Relaxed structures: P4/mbm Nb3B2(100) on I41md TaP(101)

6 cells of Nb3B2(100) on 6 of TaP(101), with [010] along [1-1-1]; the film is strained by +0.3% and −4.0% in the plane and +1.2% along its normal. The learned potential PET-MAD placed the film on the substrate, for up to three pairs of terminations. DFT then relaxed up to 6 Å on each side of the interface, with the rest of the substrate held and the rest of the film rigid, and the same atoms of each slab alone.

The strained slab of P4/mbm Nb3B2(100) alone (48 B and 72 Nb atoms), relaxed in r2SCAN+rVV10:
120
Lattice="1.6588 5.9123 0 -18.2473 5.9123 0 0 0 25.6" pbc="T T F"
B -1.708 5.352 7.022
B -4.749 6.337 7.022
B -7.79 7.322 7.022
B -10.831 8.308 7.022
B -13.872 9.293 7.022
B -16.914 10.279 7.022
Nb -1.381 0.492 7.244
Nb -4.422 1.478 7.244
Nb -7.463 2.463 7.244
Nb -10.504 3.448 7.244
Nb -13.545 4.434 7.244
Nb -16.587 5.419 7.244
Nb -0.582 3.495 8.005
Nb -3.623 4.481 8.005
Nb -6.665 5.466 8.005
Nb -9.706 6.451 8.005
Nb -12.747 7.437 8.005
Nb -15.788 8.422 8.005
B -2.579 2.284 8.565
B -5.62 3.27 8.565
B -8.662 4.255 8.565
B -11.703 5.24 8.565
B -14.744 6.226 8.565
B -17.785 7.211 8.565
Nb -1.552 5.925 9.253
Nb -4.593 6.911 9.253
Nb -7.634 7.896 9.253
Nb -10.676 8.881 9.253
Nb -13.717 9.867 9.253
Nb -16.758 10.852 9.253
B -2.203 3.592 9.798
B -5.244 4.577 9.798
B -8.285 5.563 9.798
B -11.326 6.548 9.798
B -14.367 7.533 9.798
B -17.409 8.519 9.798
Nb -1.157 1.447 10.33
Nb -4.198 2.433 10.33
Nb -7.239 3.418 10.33
Nb -10.28 4.403 10.33
Nb -13.321 5.389 10.33
Nb -16.363 6.374 10.33
Nb -0.344 4.352 11.204
Nb -3.385 5.337 11.204
Nb -6.427 6.323 11.204
Nb -9.468 7.308 11.204
Nb -12.509 8.293 11.204
Nb -15.55 9.279 11.204
B -1.374 6.554 11.687
B -4.415 7.539 11.687
B -7.457 8.525 11.687
B -10.498 9.51 11.687
B -13.539 10.495 11.687
B -16.58 11.481 11.687
Nb -2.383 2.977 12.348
Nb -5.424 3.963 12.348
Nb -8.465 4.948 12.348
Nb -11.507 5.933 12.348
Nb -14.548 6.919 12.348
Nb -17.589 7.904 12.348
B -1.735 5.305 13.004
B -4.777 6.291 13.004
B -7.818 7.276 13.004
B -10.859 8.261 13.004
B -13.9 9.247 13.004
B -16.941 10.232 13.004
Nb -1.39 0.584 13.447
Nb -4.431 1.57 13.447
Nb -7.473 2.555 13.447
Nb -10.514 3.54 13.447
Nb -13.555 4.526 13.447
Nb -16.596 5.511 13.447
Nb -0.562 3.545 14.35
Nb -3.603 4.53 14.35
Nb -6.644 5.516 14.35
Nb -9.686 6.501 14.35
Nb -12.727 7.487 14.35
Nb -15.768 8.472 14.35
B -2.567 2.365 14.783
B -5.608 3.35 14.783
B -8.649 4.335 14.783
B -11.69 5.321 14.783
B -14.731 6.306 14.783
B -17.773 7.292 14.783
Nb -1.557 5.926 15.47
Nb -4.598 6.911 15.47
Nb -7.64 7.897 15.47
Nb -10.681 8.882 15.47
Nb -13.722 9.868 15.47
Nb -16.763 10.853 15.47
B -2.187 3.644 16.165
B -5.228 4.63 16.165
B -8.269 5.615 16.165
B -11.311 6.601 16.165
B -14.352 7.586 16.165
B -17.393 8.571 16.165
Nb -1.155 1.483 16.546
Nb -4.196 2.468 16.546
Nb -7.237 3.453 16.546
Nb -10.278 4.439 16.546
Nb -13.319 5.424 16.546
Nb -16.361 6.41 16.546
Nb -0.323 4.426 17.463
Nb -3.364 5.412 17.463
Nb -6.406 6.397 17.463
Nb -9.447 7.383 17.463
Nb -12.488 8.368 17.463
Nb -15.529 9.353 17.463
B -1.364 6.66 17.711
B -4.405 7.646 17.711
B -7.446 8.631 17.711
B -10.487 9.616 17.711
B -13.528 10.602 17.711
B -16.57 11.587 17.711
Nb -2.462 2.833 18.558
Nb -5.504 3.818 18.558
Nb -8.545 4.804 18.558
Nb -11.586 5.789 18.558
Nb -14.627 6.774 18.558
Nb -17.669 7.76 18.558
